Relaxed crystal structures

Zn2As2O7 (C2/m), relaxed in r2SCAN:
{"group": "C2/m", "cell": {"a": 6.666, "b": 8.467, "c": 4.791, "beta": 104.51}, "sites": [["Zn", "4g", 0, 0.3079, 0], ["As", "4i", 0.2307, 0, 0.4032], ["O", "2c", 0, 0, 0.5], ["O", "4i", 0.4043, 0, 0.7263], ["O", "8j", 0.2317, 0.1655, 0.2117]]}
